Relaxed structures from a DFT study of interstitial H in amorphous In-Ga oxide (In:Ga = 1:5)

They can include metastable forms and reference structures, such as a clean host or a free molecule. Learned potentials proposed many of the starting structures, and made any amorphous part.

A periodic cell (Ga60HIn12O108, charge +1), relaxed in r2SCAN:
181
Lattice="12.9771 0 0 0 12.9771 0 0 0 12.9771" pbc="T T T"
Ga 7.918 2.009 0.041
O 6.479 3.239 0.018
O 11.28 5.304 0.136
Ga 2.659 8.2 0.108
Ga 8.322 9.336 0.109
O 12.365 10.01 0.143
O 4.191 4.333 0.178
Ga 11.459 7.228 0.154
O 11.974 2.383 0.304
Ga 12.858 4.069 0.422
In 10.833 11.383 0.485
Ga 5.004 5.93 0.611
O 1.573 3.135 0.662
O 8.389 5.669 0.703
O 2.183 12.693 0.688
O 9.441 2.748 0.934
O 3.295 6.65 0.856
O 9.988 8.056 0.878
O 5.032 12.185 0.866
Ga 2.488 4.869 0.962
Ga 9.826 4.55 1.053
O 4.016 1.656 1.177
In 7.32 12.072 1.15
O 7.475 8.13 1.325
Ga 5.565 2.594 1.482
O 1.968 9.299 1.48
O 8.975 10.584 1.505
O 12.646 7.677 1.557
O 4.759 9.481 1.642
O 6.959 1.238 1.691
Ga 10.926 1.702 1.692
Ga 0.059 9.556 1.884
Ga 2.499 2.331 1.992
Ga 8.941 6.986 1.991
O 10.79 12.861 2.015
O 12.85 4.668 2.235
O 5.599 6.39 2.273
Ga 5.956 8.258 2.288
O 0.307 11.447 2.413
Ga 1.804 12.417 2.44
O 3.078 4.015 2.613
Ga 3.26 9.705 2.695
Ga 4.856 12.344 2.705
O 9.823 5.362 2.755
Ga 0.038 6.422 2.799
O 6.162 3.576 2.913
O 11.309 10.126 2.949
O 6.505 11.538 3.013
Ga 9.523 9.727 3.095
O 1.859 6.303 3.228
O 3.257 11.493 3.179
O 1.794 1.138 3.264
O 11.605 2.192 3.329
Ga 11.741 11.93 3.45
O 9.086 7.982 3.58
Ga 5.799 5.183 3.687
O 4.967 0.835 3.763
In 7.011 1.8 3.82
O 8.941 2.477 3.839
O 6.286 8.587 4.048
O 0.767 8.78 3.963
In 12.411 3.938 4.164
Ga 2.632 4.866 4.238
O 3.597 8.627 4.152
In 9.04 4.504 4.503
O 7.368 5.856 4.465
O 12.239 6.07 4.457
Ga 2.092 7.619 4.503
O 8.813 10.585 4.589
Ga 7.197 11.476 4.715
Ga 10.371 1.714 4.75
O 1.397 3.578 4.849
O 4.382 5.208 4.831
Ga 7.679 7.666 4.793
O 10.789 12.88 4.792
O 12.861 11.5 5.037
Ga 1.545 1.724 5.059
O 7.508 0.264 5.17
Ga 12.974 9.716 5.316
Ga 4.986 9.079 5.397
O 5.845 2.555 5.547
O 10.822 3.595 5.487
Ga 4.747 1.085 5.564
O 5.926 10.663 5.737
O 2.259 6.324 5.811
O 0.019 1.307 5.98
Ga 11.775 6.873 6.029
O 11.528 8.703 5.988
O 2.976 1.27 6.095
O 8.355 3.822 6.339
Ga 11.866 12.475 6.301
O 8.289 8.302 6.39
H 9.418 7.005 6.532
O 5.535 7.681 6.527
O 10.065 6.248 6.609
O 3.694 9.934 6.566
In 9.329 10.088 6.585
O 9.854 1.416 6.667
In 4.306 6.046 6.806
Ga 8.195 0.608 6.866
O 5.014 0.009 7.013
Ga 6.736 3.266 6.957
O 0.899 9.658 6.964
Ga 10.023 3.199 7.209
O 11 11.019 7.191
Ga 4.807 11.208 7.321
O 8.202 11.826 7.325
O 12.775 6.37 7.452
O 5.698 4.606 7.735
Ga 1.553 6.037 7.713
Ga 2.508 9.262 7.744
Ga 0.062 1.655 7.832
O 2.981 4.771 7.91
Ga 3.308 0.769 7.965
O 7.311 1.797 8.015
O 11.836 3.028 8.14
O 2.7 7.452 8.124
In 6.893 8.338 8.107
In 12.113 9.513 8.114
O 12.384 12.913 8.057
O 5.893 10.279 8.519
O 1.759 1.786 8.56
Ga 9.827 6.052 8.554
O 8.137 6.681 8.609
O 3.28 12.014 8.637
O 4.509 1.974 8.7
O 9.332 4.086 8.704
O 10.773 7.932 8.852
O 8.537 9.686 8.876
Ga 7.44 11.181 8.868
Ga 4.057 3.727 9.007
In 6.746 5.422 9.433
O 5.673 7.253 9.463
O 2.955 9.489 9.542
O 0.378 8.618 9.551
O 11.198 5.547 9.734
O 1 6.117 9.734
Ga 11.894 3.85 9.796
Ga 12.279 7.047 9.783
Ga 11.876 12.427 9.774
In 6.296 1.411 9.859
O 11.687 10.575 10.048
Ga 2.109 7.815 10.056
O 7.371 12.475 10.136
O 5.573 3.883 10.21
Ga 2.893 11.184 10.261
O 12.85 1.028 10.392
Ga 1.597 2.118 10.423
In 9.89 9.091 10.432
O 10.355 0.246 10.525
Ga 9.029 3.489 10.456
O 3.019 3.558 10.649
O 0.482 3.621 10.721
O 8.237 5.103 10.92
O 3.251 6.514 10.885
O 7.98 2.122 11.047
O 10.717 3.017 10.967
Ga 1.858 5.047 11.011
Ga 4.825 7.467 11.033
O 1.166 11.214 11.05
Ga 8.863 12.429 11.221
Ga 0.053 9.622 11.343
O 2.311 0.789 11.45
O 11.638 7.942 11.427
O 5.035 1.405 11.58
O 8.384 8.133 11.598
O 4.044 11.572 11.64
Ga 11.52 1.447 11.659
Ga 4.901 3.257 11.814
O 1.431 8.377 11.784
O 9.466 10.698 11.844
Ga 7.883 6.446 12.124
O 4.241 8.819 12.148
O 5.993 6.495 12.162
Ga 0.982 12.662 12.225
O 12.135 12.791 12.529
Ga 3.847 0.295 12.615
O 1.129 5.402 12.706
Ga 4.998 10.44 12.828
O 6.84 10.492 12.76
O 8.594 0.207 12.875

A periodic cell (Ga60HIn12O108, charge +1), relaxed in HSE06:
181
Lattice="12.9771 0 0 0 12.9771 0 0 0 12.9771" pbc="T T T"
Ga 7.92 2.007 0.037
O 6.476 3.22 0.026
Ga 2.653 8.198 0.11
Ga 8.316 9.332 0.127
O 12.361 10.025 0.138
O 4.193 4.338 0.155
O 11.275 5.31 0.163
Ga 11.45 7.23 0.179
O 11.958 2.402 0.294
Ga 12.852 4.075 0.442
In 10.836 11.392 0.478
Ga 4.986 5.936 0.609
O 1.56 3.126 0.67
O 8.395 5.678 0.689
O 2.172 12.715 0.679
O 3.275 6.639 0.847
O 9.438 2.746 0.931
Ga 2.49 4.846 0.932
O 9.986 8.056 0.903
O 5.032 12.187 0.863
Ga 9.814 4.549 1.055
In 7.315 12.067 1.145
O 4.019 1.66 1.167
O 7.473 8.133 1.346
Ga 5.574 2.571 1.489
O 1.966 9.287 1.493
O 8.976 10.588 1.501
O 12.645 7.685 1.572
O 4.758 9.474 1.649
O 6.962 1.226 1.701
Ga 10.932 1.698 1.682
Ga 0.056 9.566 1.868
Ga 2.503 2.325 1.983
Ga 8.934 6.983 1.996
O 10.802 12.859 2.008
O 12.862 4.684 2.241
O 5.588 6.388 2.268
Ga 5.953 8.255 2.301
O 0.316 11.44 2.425
Ga 1.805 12.419 2.426
O 3.076 4.012 2.59
Ga 3.26 9.704 2.699
Ga 4.858 12.341 2.699
O 9.788 5.351 2.756
Ga 0.055 6.436 2.813
O 6.159 3.561 2.915
O 11.306 10.13 2.933
O 6.506 11.539 3.003
Ga 9.526 9.724 3.087
O 3.258 11.495 3.156
O 1.805 1.136 3.257
O 11.59 2.212 3.315
O 1.866 6.305 3.253
Ga 11.743 11.919 3.448
O 9.084 7.986 3.58
Ga 5.809 5.177 3.67
O 4.974 0.825 3.763
In 7.011 1.784 3.82
O 8.927 2.47 3.849
O 0.786 8.761 4.01
O 6.282 8.562 4.062
In 12.411 3.943 4.155
Ga 2.64 4.855 4.215
O 3.605 8.639 4.159
O 12.229 6.062 4.448
In 9.028 4.486 4.495
O 7.371 5.853 4.457
Ga 2.119 7.615 4.522
O 8.809 10.58 4.585
Ga 10.371 1.718 4.741
Ga 7.191 11.466 4.703
O 1.397 3.577 4.822
O 4.39 5.179 4.812
Ga 7.69 7.662 4.795
O 10.808 12.891 4.784
O 12.844 11.479 5.037
Ga 1.557 1.728 5.051
O 7.503 0.249 5.168
Ga 0.019 9.708 5.35
Ga 4.988 9.068 5.412
O 5.868 2.538 5.547
O 10.821 3.593 5.47
Ga 4.751 1.089 5.558
O 5.917 10.66 5.724
O 2.309 6.332 5.828
O 0.043 1.294 5.971
Ga 11.797 6.852 6.033
O 11.571 8.678 6.019
O 2.988 1.295 6.09
O 8.363 3.833 6.339
Ga 11.86 12.456 6.295
O 8.282 8.317 6.391
H 9.442 7.013 6.54
O 5.521 7.671 6.548
O 9.837 1.424 6.648
O 10.081 6.261 6.628
O 3.696 9.927 6.581
In 9.31 10.101 6.583
In 4.33 6.009 6.773
Ga 8.192 0.603 6.858
O 4.995 0.002 7
Ga 6.752 3.262 6.953
O 0.895 9.708 7.007
Ga 10.028 3.199 7.197
O 10.995 10.993 7.176
Ga 4.807 11.205 7.316
O 8.207 11.826 7.333
O 12.798 6.304 7.424
O 5.721 4.602 7.727
Ga 1.573 6.048 7.716
Ga 0.061 1.649 7.811
Ga 2.502 9.282 7.765
O 3.01 4.796 7.925
Ga 3.318 0.769 7.959
O 7.306 1.788 8.009
O 12.338 12.929 8.045
O 11.835 3.017 8.123
In 6.896 8.334 8.111
In 12.101 9.502 8.125
O 2.664 7.48 8.151
O 1.753 1.763 8.549
O 5.905 10.278 8.5
Ga 9.829 6.058 8.558
O 8.136 6.677 8.601
O 3.289 12.022 8.644
O 4.514 1.973 8.704
O 9.35 4.086 8.697
O 10.774 7.934 8.884
O 8.531 9.684 8.892
Ga 7.442 11.176 8.87
Ga 4.057 3.724 9.016
In 6.739 5.433 9.423
O 5.701 7.269 9.492
O 0.355 8.625 9.575
O 2.942 9.504 9.559
O 11.199 5.548 9.73
O 0.985 6.133 9.747
Ga 11.888 3.851 9.769
Ga 12.267 7.053 9.838
Ga 11.859 12.434 9.764
In 6.303 1.408 9.857
O 11.684 10.587 10.044
Ga 2.094 7.824 10.06
O 7.378 12.477 10.127
O 5.562 3.908 10.21
Ga 2.892 11.196 10.266
O 12.855 1.003 10.399
Ga 1.6 2.117 10.402
Ga 9.03 3.499 10.446
In 9.886 9.099 10.444
O 10.354 0.247 10.539
O 3.007 3.561 10.633
O 0.482 3.613 10.67
O 10.718 3.015 10.945
O 8.223 5.109 10.906
O 3.241 6.529 10.886
O 7.972 2.142 11.04
Ga 1.845 5.042 10.991
Ga 4.815 7.469 11.04
O 1.169 11.225 11.059
Ga 8.861 12.429 11.222
Ga 0.06 9.64 11.342
O 2.311 0.801 11.445
O 11.622 7.941 11.455
O 5.035 1.411 11.565
Ga 11.525 1.454 11.65
O 8.4 8.136 11.62
O 4.042 11.575 11.647
Ga 4.919 3.257 11.812
O 1.425 8.388 11.792
O 9.47 10.71 11.846
Ga 7.873 6.448 12.117
O 5.987 6.512 12.177
O 4.236 8.82 12.16
Ga 0.975 12.683 12.212
O 12.133 12.813 12.546
Ga 3.844 0.299 12.606
O 1.126 5.374 12.69
Ga 4.995 10.44 12.832
O 6.837 10.486 12.772
O 8.562 0.208 12.866

A periodic cell (Ga60HIn12O108, charge -1), relaxed in r2SCAN:
181
Lattice="12.9771 0 0 0 12.9771 0 0 0 12.9771" pbc="T T T"
Ga 7.921 1.964 0.119
O 6.488 3.217 0.098
O 11.297 5.28 0.135
Ga 2.648 8.192 0.113
Ga 8.33 9.308 0.117
O 4.191 4.33 0.166
Ga 11.48 7.205 0.159
O 12.399 10.002 0.164
O 11.987 2.354 0.345
Ga 12.867 4.04 0.39
In 10.844 11.345 0.549
O 1.59 3.095 0.608
O 8.39 5.65 0.745
Ga 4.983 5.927 0.671
O 2.172 12.704 0.68
O 3.262 6.626 0.835
O 10.004 8.044 0.838
Ga 2.479 4.838 0.916
O 5.042 12.157 0.905
O 9.451 2.731 0.967
Ga 9.839 4.541 1.076
O 4.017 1.626 1.205
In 7.33 12.041 1.175
O 7.479 8.087 1.307
Ga 5.561 2.545 1.546
O 12.683 7.678 1.547
O 2.021 9.306 1.498
O 8.971 10.578 1.511
O 6.983 1.213 1.745
Ga 10.936 1.697 1.739
O 4.849 9.434 1.698
Ga 0.101 9.566 1.903
Ga 2.485 2.317 1.977
Ga 8.989 6.987 1.997
O 10.784 12.86 2.069
O 12.948 4.653 2.203
O 5.568 6.379 2.32
Ga 6.061 8.223 2.427
Ga 1.842 12.404 2.437
O 0.338 11.452 2.455
O 3.054 4.006 2.582
O 9.915 5.379 2.734
Ga 3.335 9.671 2.72
Ga 0.1 6.411 2.768
Ga 4.896 12.322 2.755
O 11.32 10.168 2.91
O 6.115 3.546 2.96
O 6.546 11.515 3.042
Ga 9.532 9.785 3.115
O 1.919 6.336 3.219
O 3.286 11.472 3.182
O 1.814 1.128 3.271
O 11.648 2.201 3.349
O 9.118 8.062 3.506
Ga 11.758 11.956 3.486
Ga 5.824 5.181 3.728
O 5.008 0.826 3.792
In 7.077 1.854 3.883
O 8.992 2.558 3.895
O 0.812 8.823 3.967
In 12.429 3.972 4.15
Ga 2.645 4.87 4.21
O 6.458 8.421 4.176
O 3.667 8.589 4.173
O 12.361 6.088 4.437
O 7.38 5.802 4.453
Ga 2.117 7.634 4.516
In 9.163 4.638 4.611
O 8.908 10.693 4.601
Ga 10.409 1.774 4.818
O 1.418 3.584 4.838
O 4.375 5.17 4.847
Ga 7.245 11.48 4.75
O 10.823 12.932 4.841
Ga 8.097 7.477 4.985
Ga 1.566 1.739 5.065
O 12.847 11.499 5.07
O 7.535 0.279 5.207
Ga 0.001 9.71 5.331
Ga 5.13 8.984 5.409
O 10.916 3.553 5.538
Ga 4.772 1.086 5.589
O 5.868 2.553 5.59
O 9.707 6.469 5.592
O 5.883 10.694 5.665
O 2.254 6.324 5.809
Ga 11.484 6.882 5.88
O 0.055 1.317 6.006
O 11.468 8.772 5.956
O 2.993 1.287 6.108
Ga 11.871 12.479 6.347
O 8.38 3.812 6.396
O 8.045 8.616 6.423
O 3.719 9.895 6.549
In 9.384 10.108 6.601
O 9.875 1.457 6.739
O 5.452 7.65 6.673
In 4.263 6.005 6.823
Ga 8.241 0.617 6.907
Ga 6.771 3.251 7.004
O 0.9 9.668 6.974
O 4.989 12.969 7.035
Ga 10.031 3.277 7.296
H 10.6 5.221 7.336
O 12.671 6.527 7.306
O 11.025 11.039 7.287
Ga 4.831 11.177 7.264
O 8.223 11.83 7.357
Ga 1.437 6.079 7.633
Ga 2.528 9.269 7.735
Ga 0.057 1.696 7.838
O 5.666 4.557 7.773
O 2.928 4.778 7.922
Ga 3.297 0.752 7.984
O 7.266 1.741 8.042
O 2.608 7.454 8.127
In 12.107 9.42 8.095
O 12.381 12.959 8.09
O 11.827 3.03 8.244
In 6.907 8.318 8.166
Ga 9.828 5.888 8.52
O 8.173 6.608 8.529
O 5.89 10.293 8.511
O 1.743 1.784 8.584
O 4.483 1.953 8.742
O 3.234 12.006 8.655
O 9.133 3.919 8.85
O 10.754 7.891 8.85
Ga 7.44 11.174 8.888
Ga 4.052 3.728 9.005
O 8.521 9.686 8.982
In 6.813 5.359 9.428
O 5.752 7.211 9.548
O 2.953 9.477 9.546
O 0.354 8.577 9.57
O 0.917 6.05 9.668
Ga 12.217 7.006 9.798
Ga 11.867 12.389 9.773
In 6.283 1.381 9.888
Ga 11.853 3.84 9.906
O 11.114 5.513 9.908
Ga 2.078 7.806 10.027
O 11.705 10.544 10.063
O 5.578 3.857 10.236
O 7.372 12.454 10.176
Ga 2.902 11.17 10.279
Ga 1.617 2.111 10.446
O 12.889 0.925 10.505
In 9.89 9.05 10.454
O 10.36 0.198 10.557
Ga 8.985 3.432 10.596
O 2.987 3.563 10.618
O 0.449 3.567 10.803
O 3.216 6.502 10.835
Ga 1.829 5.035 10.963
O 8.191 5.068 11.014
O 10.693 2.951 11.054
Ga 4.809 7.417 11.061
O 1.182 11.189 11.079
O 7.941 2.054 11.15
Ga 0.049 9.608 11.35
Ga 8.864 12.383 11.263
O 2.352 0.765 11.438
O 11.639 7.938 11.44
O 5.049 1.391 11.625
O 8.363 8.103 11.607
Ga 11.514 1.384 11.718
O 4.06 11.538 11.671
O 1.427 8.355 11.784
Ga 4.975 3.247 11.862
O 9.486 10.66 11.88
Ga 7.845 6.437 12.184
O 5.96 6.472 12.217
O 4.238 8.793 12.17
Ga 0.965 12.678 12.192
Ga 3.85 0.266 12.636
O 12.127 12.764 12.622
O 1.124 5.387 12.67
O 6.854 10.479 12.761
O 8.626 0.166 12.925
Ga 5.017 10.397 12.87

A periodic cell (Ga60HIn12O108, charge -1), relaxed in HSE06:
181
Lattice="12.9771 0 0 0 12.9771 0 0 0 12.9771" pbc="T T T"
Ga 7.925 1.96 0.125
O 6.489 3.199 0.115
O 4.198 4.335 0.145
Ga 2.645 8.191 0.116
Ga 8.332 9.303 0.13
O 11.296 5.286 0.157
Ga 11.475 7.209 0.17
O 12.398 10.013 0.163
O 11.979 2.37 0.334
Ga 12.864 4.05 0.409
In 10.851 11.353 0.536
O 1.581 3.093 0.624
O 8.401 5.657 0.721
Ga 4.975 5.933 0.666
O 2.173 12.71 0.682
O 3.254 6.618 0.829
Ga 2.487 4.82 0.891
O 10.004 8.045 0.854
O 5.048 12.16 0.904
O 9.454 2.729 0.966
Ga 9.831 4.541 1.079
O 4.021 1.629 1.2
In 7.33 12.032 1.174
O 7.479 8.088 1.32
O 2.02 9.292 1.512
O 8.98 10.581 1.506
Ga 5.572 2.521 1.561
O 12.678 7.683 1.56
Ga 10.947 1.696 1.727
O 4.851 9.43 1.706
O 6.991 1.204 1.759
Ga 0.099 9.569 1.894
Ga 2.491 2.316 1.976
Ga 8.984 6.984 1.996
O 10.807 12.858 2.053
O 12.945 4.665 2.212
O 5.569 6.373 2.313
Ga 6.06 8.218 2.434
Ga 1.847 12.403 2.435
O 0.35 11.444 2.466
O 3.058 4.007 2.565
O 9.874 5.373 2.734
Ga 3.337 9.669 2.723
Ga 0.106 6.419 2.782
Ga 4.903 12.321 2.751
O 11.322 10.169 2.902
O 6.109 3.53 2.97
O 6.55 11.517 3.035
Ga 9.538 9.78 3.106
O 1.919 6.335 3.236
O 3.293 11.472 3.166
O 1.826 1.127 3.27
O 11.632 2.221 3.336
O 9.106 8.066 3.502
Ga 11.764 11.947 3.481
Ga 5.832 5.175 3.718
O 5.016 0.816 3.796
In 7.08 1.845 3.891
O 8.978 2.565 3.912
O 0.819 8.807 4.002
In 12.432 3.973 4.148
Ga 2.651 4.863 4.191
O 6.449 8.4 4.183
O 3.668 8.598 4.18
O 12.349 6.077 4.435
O 7.377 5.794 4.459
Ga 2.131 7.63 4.529
In 9.161 4.639 4.622
O 8.905 10.684 4.595
Ga 7.244 11.471 4.741
Ga 10.405 1.777 4.805
O 1.421 3.581 4.814
O 4.379 5.154 4.831
O 10.843 12.943 4.825
Ga 8.104 7.47 4.985
Ga 1.577 1.741 5.064
O 12.832 11.481 5.07
O 7.533 0.265 5.206
Ga 5.13 8.97 5.418
Ga 0.005 9.7 5.353
O 10.92 3.545 5.529
Ga 4.776 1.089 5.588
O 5.889 2.537 5.598
O 9.712 6.466 5.579
O 5.885 10.681 5.657
O 2.282 6.33 5.82
Ga 11.488 6.872 5.888
O 0.078 1.306 6.006
O 11.481 8.756 5.972
O 3.005 1.307 6.108
Ga 11.867 12.469 6.338
O 8.393 3.814 6.406
O 8.054 8.611 6.426
O 3.721 9.892 6.561
In 9.381 10.107 6.587
O 9.864 1.45 6.721
O 5.442 7.639 6.687
In 4.281 5.977 6.797
Ga 8.237 0.606 6.903
Ga 6.786 3.247 7.008
O 0.892 9.695 7.002
O 4.973 12.96 7.023
Ga 10.042 3.258 7.284
H 10.607 5.241 7.322
O 12.681 6.504 7.297
O 11.019 11.024 7.268
Ga 4.842 11.169 7.251
O 8.231 11.822 7.361
Ga 1.448 6.098 7.633
Ga 2.521 9.287 7.749
Ga 0.056 1.685 7.832
O 5.684 4.553 7.77
O 2.951 4.8 7.93
Ga 3.304 0.752 7.984
O 7.267 1.73 8.043
O 2.584 7.479 8.141
In 12.102 9.431 8.109
O 12.344 12.965 8.08
O 11.826 3.021 8.231
In 6.915 8.315 8.164
Ga 9.806 5.847 8.523
O 8.165 6.594 8.527
O 5.902 10.293 8.495
O 1.739 1.768 8.579
O 4.49 1.953 8.745
O 3.234 12.018 8.667
O 9.163 3.906 8.845
O 10.763 7.92 8.867
Ga 7.446 11.165 8.887
Ga 4.043 3.723 9.014
O 8.509 9.676 9.003
In 6.781 5.381 9.428
O 5.772 7.239 9.571
O 0.342 8.591 9.588
O 2.944 9.49 9.557
O 0.907 6.069 9.673
Ga 12.204 7.017 9.806
Ga 11.855 12.401 9.77
In 6.285 1.37 9.886
Ga 11.839 3.841 9.888
O 11.11 5.517 9.896
Ga 2.065 7.817 10.031
O 11.709 10.564 10.063
O 5.555 3.885 10.24
O 7.381 12.453 10.166
Ga 2.902 11.179 10.285
Ga 1.609 2.114 10.434
O 12.88 0.926 10.489
In 9.89 9.054 10.461
O 10.357 0.202 10.573
Ga 8.976 3.435 10.589
O 2.959 3.569 10.596
O 0.437 3.567 10.768
O 3.209 6.52 10.835
Ga 1.811 5.036 10.945
O 10.684 2.954 11.043
O 8.17 5.071 10.99
O 7.922 2.071 11.15
Ga 4.8 7.427 11.066
O 1.189 11.195 11.093
Ga 0.053 9.617 11.348
Ga 8.863 12.381 11.264
O 2.337 0.783 11.451
O 11.631 7.938 11.453
O 5.044 1.397 11.61
O 8.382 8.105 11.623
Ga 11.523 1.397 11.706
O 4.059 11.545 11.677
O 1.425 8.364 11.792
Ga 5.006 3.246 11.868
O 9.493 10.669 11.88
Ga 7.841 6.439 12.169
O 5.957 6.49 12.223
O 4.234 8.8 12.183
Ga 0.967 12.681 12.198
Ga 3.847 0.272 12.631
O 12.134 12.781 12.62
O 1.126 5.364 12.661
O 6.855 10.474 12.774
O 8.596 0.164 12.918
Ga 5.019 10.402 12.874

A periodic cell (Ga60HIn12O108, charge +1), relaxed in r2SCAN:
181
Lattice="12.9771 0 0 0 12.9771 0 0 0 12.9771" pbc="T T T"
Ga 7.916 2.033 0.057
O 6.459 3.243 0.052
Ga 2.657 8.206 0.115
Ga 8.313 9.347 0.12
O 12.373 9.994 0.142
O 4.168 4.344 0.175
O 11.266 5.297 0.152
Ga 11.449 7.221 0.158
O 11.975 2.369 0.296
Ga 12.85 4.062 0.407
In 10.845 11.364 0.502
O 1.568 3.136 0.644
O 8.399 5.662 0.709
Ga 5.005 5.911 0.652
O 2.174 12.689 0.686
O 3.3 6.657 0.858
O 9.987 8.059 0.89
O 5.028 12.193 0.873
O 9.443 2.753 0.958
Ga 2.474 4.877 0.965
Ga 9.829 4.551 1.114
O 4.009 1.661 1.173
In 7.32 12.089 1.164
O 7.472 8.131 1.337
Ga 5.562 2.575 1.523
O 12.649 7.666 1.548
O 1.968 9.304 1.484
O 8.964 10.593 1.509
O 6.973 1.249 1.723
Ga 10.932 1.693 1.686
O 4.761 9.479 1.652
Ga 0.059 9.544 1.895
Ga 2.485 2.331 1.98
Ga 8.942 6.995 2.007
O 10.779 12.854 2.015
O 12.853 4.658 2.223
O 5.616 6.385 2.302
Ga 5.955 8.258 2.307
O 0.302 11.444 2.418
Ga 1.799 12.415 2.438
O 3.067 4.011 2.604
Ga 3.261 9.711 2.7
Ga 4.858 12.356 2.717
O 9.806 5.395 2.797
Ga 0.035 6.412 2.794
O 6.152 3.588 2.932
O 11.298 10.13 2.934
O 6.5 11.537 3.021
Ga 9.511 9.747 3.098
O 1.861 6.301 3.219
O 3.257 11.501 3.18
O 1.793 1.137 3.258
O 11.62 2.176 3.312
Ga 11.735 11.934 3.454
O 9.077 8.006 3.598
Ga 5.838 5.192 3.728
O 4.979 0.861 3.755
In 7.053 1.854 3.853
O 8.957 2.574 3.892
O 0.725 8.761 3.946
O 6.26 8.567 4.071
In 12.423 3.922 4.152
Ga 2.631 4.862 4.226
O 3.563 8.635 4.164
O 12.265 6.052 4.456
Ga 2.061 7.615 4.503
O 7.373 5.877 4.57
O 8.813 10.62 4.582
Ga 10.371 1.727 4.749
In 9.152 4.63 4.668
Ga 7.184 11.489 4.729
O 1.404 3.571 4.846
O 4.379 5.205 4.826
Ga 7.698 7.699 4.826
O 10.789 12.892 4.796
O 12.824 11.468 5.042
Ga 1.546 1.719 5.056
O 7.503 0.279 5.186
Ga 12.915 9.68 5.303
Ga 4.957 9.091 5.399
O 10.885 3.497 5.51
Ga 4.747 1.105 5.552
O 5.836 2.579 5.559
O 5.881 10.69 5.727
O 2.24 6.316 5.808
O 0.039 1.271 5.989
Ga 11.68 6.826 6.019
O 11.455 8.685 5.977
O 2.979 1.291 6.094
Ga 11.855 12.467 6.309
O 8.35 3.798 6.392
O 8.097 8.469 6.416
O 10.126 5.973 6.504
O 5.438 7.7 6.579
O 3.663 9.962 6.565
In 9.34 10.078 6.566
O 9.857 1.386 6.699
In 4.268 6.021 6.787
Ga 8.2 0.597 6.886
O 0.867 9.613 6.939
O 5.007 0.039 7.011
Ga 6.726 3.244 6.986
Ga 10.05 3.17 7.23
O 10.989 11.009 7.218
H 7.995 6.184 7.295
Ga 4.764 11.246 7.314
O 8.198 11.809 7.339
O 12.775 6.503 7.464
O 5.701 4.624 7.745
Ga 1.531 6.059 7.709
Ga 2.481 9.262 7.729
Ga 0.073 1.633 7.835
O 2.957 4.771 7.919
Ga 3.312 0.793 7.963
O 7.298 1.777 8.037
O 2.7 7.457 8.124
In 6.777 8.454 8.093
In 12.087 9.457 8.092
O 12.392 12.892 8.065
O 11.857 3.005 8.154
O 8.075 6.487 8.216
Ga 9.962 6.017 8.362
O 5.843 10.356 8.545
O 1.762 1.794 8.573
O 3.268 12.037 8.634
O 4.512 1.991 8.707
O 9.362 4.075 8.711
O 10.702 7.883 8.839
O 8.461 9.655 8.949
Ga 7.431 11.198 8.89
Ga 4.016 3.724 9.03
In 6.699 5.407 9.462
O 2.934 9.502 9.526
O 5.849 7.312 9.577
O 0.355 8.609 9.554
O 11.214 5.528 9.695
O 1.008 6.116 9.74
Ga 11.893 3.83 9.805
Ga 12.274 7.032 9.778
Ga 11.867 12.405 9.774
In 6.298 1.421 9.881
Ga 2.117 7.816 10.048
O 11.662 10.547 10.043
O 5.539 3.887 10.237
O 7.376 12.495 10.155
Ga 2.885 11.194 10.254
O 12.843 1.017 10.397
Ga 1.579 2.111 10.437
In 9.887 9.092 10.446
O 10.35 0.238 10.525
Ga 9.037 3.539 10.458
O 2.997 3.553 10.664
O 0.468 3.616 10.752
O 8.264 5.221 10.832
O 3.288 6.516 10.844
O 10.708 3.022 10.983
Ga 1.851 5.045 11.018
O 1.151 11.211 11.039
O 7.963 2.2 11.065
Ga 4.846 7.468 11.08
Ga 8.866 12.422 11.24
Ga 0.05 9.61 11.337
O 2.306 0.78 11.449
O 11.623 7.926 11.422
O 5.03 1.403 11.588
O 8.38 8.141 11.615
O 4.033 11.571 11.643
Ga 11.508 1.437 11.657
Ga 4.889 3.248 11.847
O 1.44 8.371 11.776
O 9.468 10.701 11.863
O 5.994 6.476 12.202
Ga 7.88 6.461 12.15
O 4.24 8.831 12.156
Ga 0.973 12.654 12.223
O 12.126 12.777 12.527
Ga 3.837 0.292 12.62
O 1.125 5.415 12.706
Ga 4.996 10.451 12.84
O 6.837 10.504 12.769
O 8.574 0.232 12.873
